Relaxed structures from a DFT study of these cases:
- Ru in place of one Al atom in the top plane of the Al/Co-terminated CoAl(110) surface
- Ru in place of one Al atom 2.1 Å below the Al/Co-terminated CoAl(110) surface
- Ru in place of one Al atom 4.1 Å below the Al/Co-terminated CoAl(110) surface

They can include metastable forms, forms that only their symmetry keeps from distorting, and reference structures, such as a clean host or a free molecule. Many lattices were held, and may come from another functional. Learned potentials proposed many of the starting structures, and made any amorphous part.

A slab (35 Al, 36 Co and 1 Ru atoms), relaxed in rev-vdW-DF2 with the first 24 atoms held:
72
Lattice="8.509 0 0 -2.8363 8.0223 0 0 0 23.5" pbc="T T F"
Al 0 0 5.5
Co 6.145 0.669 5.5
Al 3.782 1.337 5.5
Co 1.418 2.006 5.5
Al -0.945 2.674 5.5
Co 5.2 3.343 5.5
Al 2.836 4.011 5.5
Co 0.473 4.68 5.5
Al -1.891 5.348 5.5
Co 4.255 6.017 5.5
Al 1.891 6.685 5.5
Co -0.473 7.354 5.5
Co 4.255 0 7.506
Al 1.891 0.669 7.506
Co -0.473 1.337 7.506
Al 5.673 2.006 7.506
Co 3.309 2.674 7.506
Al 0.945 3.343 7.506
Co -1.418 4.011 7.506
Al 4.727 4.68 7.506
Co 2.364 5.348 7.506
Al 0 6.017 7.506
Co -2.364 6.685 7.506
Al 3.782 7.354 7.506
Al 0.001 0 9.506
Co 6.146 0.668 9.512
Al 3.781 1.337 9.506
Co 1.418 2.006 9.513
Al -0.945 2.674 9.506
Co 5.2 3.344 9.512
Al 2.836 4.012 9.505
Co 0.472 4.679 9.513
Al -1.89 5.349 9.505
Co 4.255 6.017 9.511
Al 1.89 6.684 9.505
Co -0.471 7.354 9.513
Al 1.891 0.669 11.526
Co 8.035 1.334 11.509
Al 5.673 2.006 11.517
Co 3.31 2.677 11.509
Al 0.946 3.342 11.526
Co 7.089 4.014 11.51
Al 4.724 4.69 11.522
Co 2.36 5.348 11.51
Al 0 6.017 11.527
Co -2.36 6.686 11.51
Al 3.786 7.344 11.522
Co 1.42 8.02 11.51
Co 6.146 0.672 13.517
Al 3.775 1.333 13.514
Co 1.418 2.006 13.518
Al -0.938 2.678 13.514
Co 5.2 3.339 13.517
Al 2.832 4.017 13.531
Co 0.474 4.685 13.519
Al -1.891 5.354 13.533
Co 4.255 6.017 13.529
Al 1.891 6.68 13.533
Co -0.474 7.349 13.519
Al -2.832 8.017 13.531
Co 4.242 0.025 15.449
Co -0.481 1.364 15.446
Co 3.319 2.648 15.446
Co -1.404 3.986 15.449
Ru 5.673 2.006 15.549
Co 2.381 5.355 15.459
Co 6.129 6.68 15.459
Al 1.877 0.661 15.651
Al 0.961 3.351 15.65
Al 4.746 4.63 15.689
Al 0 6.017 15.659
Al 3.763 7.405 15.689

A slab (35 Al, 36 Co and 1 Ru atoms), relaxed in rev-vdW-DF2 with the first 24 atoms held:
72
Lattice="8.509 0 0 -2.8363 8.0223 0 0 0 23.5" pbc="T T F"
Al 0 0 5.5
Co 6.145 0.669 5.5
Al 3.782 1.337 5.5
Co 1.418 2.006 5.5
Al -0.945 2.674 5.5
Co 5.2 3.343 5.5
Al 2.836 4.011 5.5
Co 0.473 4.68 5.5
Al -1.891 5.348 5.5
Co 4.255 6.017 5.5
Al 1.891 6.685 5.5
Co -0.473 7.354 5.5
Co 4.255 0 7.506
Al 1.891 0.669 7.506
Co -0.473 1.337 7.506
Al 5.673 2.006 7.506
Co 3.309 2.674 7.506
Al 0.945 3.343 7.506
Co -1.418 4.011 7.506
Al 4.727 4.68 7.506
Co 2.364 5.348 7.506
Al 0 6.017 7.506
Co -2.364 6.685 7.506
Al 3.782 7.354 7.506
Al 0 0 9.502
Co 6.147 0.669 9.509
Al 3.782 1.337 9.5
Co 1.417 2.007 9.515
Al -0.944 2.676 9.507
Co 5.2 3.345 9.514
Al 2.836 4.011 9.507
Co 0.473 4.678 9.514
Al 6.617 5.346 9.507
Co 4.255 6.015 9.515
Al 1.891 6.685 9.5
Co -0.474 7.353 9.509
Co 4.255 0 11.499
Al 1.89 0.662 11.521
Co -0.468 1.34 11.505
Al 5.678 2.003 11.52
Co 3.313 2.666 11.512
Al 0.966 3.35 11.547
Co -1.418 4.011 11.512
Al 4.707 4.672 11.547
Co 2.36 5.356 11.512
Al -0.005 6.019 11.52
Co 6.14 6.683 11.505
Al 3.783 7.36 11.521
Al 0 0 13.528
Co 6.151 0.673 13.511
Al 3.784 1.329 13.517
Co 1.424 1.988 13.523
Al -0.934 2.668 13.524
Co 5.211 3.326 13.524
Co 0.462 4.696 13.524
Al 6.607 5.354 13.524
Co 4.249 6.034 13.523
Al 1.889 6.693 13.517
Co -0.478 7.349 13.511
Ru 2.836 4.011 13.637
Co -0.459 1.343 15.442
Co -1.418 4.011 15.43
Co 6.132 6.68 15.443
Co 4.254 0 15.455
Co 3.337 2.6 15.48
Co 2.335 5.423 15.481
Al 0.957 3.349 15.645
Al 4.716 4.674 15.646
Al 1.882 0.641 15.688
Al 5.699 1.992 15.688
Al -0.026 6.031 15.689
Al 3.791 7.381 15.688

A slab (35 Al, 36 Co and 1 Ru atoms), relaxed in rev-vdW-DF2 with the first 24 atoms held:
72
Lattice="8.509 0 0 -2.8363 8.0223 0 0 0 23.5" pbc="T T F"
Al 0 0 5.5
Co 6.145 0.669 5.5
Al 3.782 1.337 5.5
Co 1.418 2.006 5.5
Al -0.945 2.674 5.5
Co 5.2 3.343 5.5
Al 2.836 4.011 5.5
Co 0.473 4.68 5.5
Al -1.891 5.348 5.5
Co 4.255 6.017 5.5
Al 1.891 6.685 5.5
Co -0.473 7.354 5.5
Co 4.255 0 7.506
Al 1.891 0.669 7.506
Co -0.473 1.337 7.506
Al 5.673 2.006 7.506
Co 3.309 2.674 7.506
Al 0.945 3.343 7.506
Co -1.418 4.011 7.506
Al 4.727 4.68 7.506
Co 2.364 5.348 7.506
Al 0 6.017 7.506
Co -2.364 6.685 7.506
Al 3.782 7.354 7.506
Al 8.503 0.003 9.504
Co 6.143 0.668 9.511
Al 3.783 1.344 9.504
Co 1.418 2.006 9.518
Al 7.562 2.667 9.504
Co 5.202 3.343 9.511
Al 2.843 4.008 9.504
Co 0.477 4.67 9.51
Al -1.878 5.353 9.524
Co 4.254 6.017 9.514
Al 1.878 6.68 9.523
Co -0.477 7.364 9.51
Co 4.265 0.021 11.516
Al 1.896 0.654 11.535
Co -0.47 1.338 11.516
Al 5.672 2.005 11.532
Co 3.305 2.673 11.516
Al 0.94 3.357 11.536
Co 7.079 3.99 11.516
Al 4.732 4.671 11.53
Co 2.386 5.338 11.517
Co 6.123 6.695 11.516
Al 3.777 7.362 11.53
Ru 0 6.017 11.571
Al 8.496 0.007 13.545
Co 6.139 0.666 13.521
Al 3.783 1.35 13.546
Co 1.417 2.005 13.523
Al 7.56 2.66 13.546
Co 5.204 3.344 13.521
Al 2.847 4.003 13.545
Al -1.881 5.353 13.528
Co 4.253 6.016 13.513
Al 1.879 6.68 13.528
Co 0.48 4.655 13.554
Co -0.483 7.377 13.554
Co 8.03 1.333 15.466
Co 3.312 2.676 15.466
Co -1.417 4.012 15.454
Co 2.359 5.346 15.453
Co -2.363 6.686 15.453
Co 1.413 8.019 15.453
Al 1.883 0.686 15.699
Al 5.67 2.005 15.67
Al 0.949 3.324 15.699
Al 4.727 4.683 15.662
Al -0.003 6.016 15.69
Al 3.777 7.349 15.662
